Relaxed crystal structures

Fe2Al (I4/mmm), relaxed in r2SCAN:
{"group": "I4/mmm", "cell": {"a": 3.019, "c": 8.164}, "sites": [["Al", "2a", 0, 0, 0], ["Fe", "4e", 0, 0, 0.3253]]}

ThFe2 (Fd-3m), relaxed in r2SCAN:
{"group": "Fd-3m", "origin": 2, "cell": {"a": 7.473}, "sites": [["Th", "8a", 0.125, 0.125, 0.125], ["Fe", "16d", 0.5, 0.5, 0.5]]}
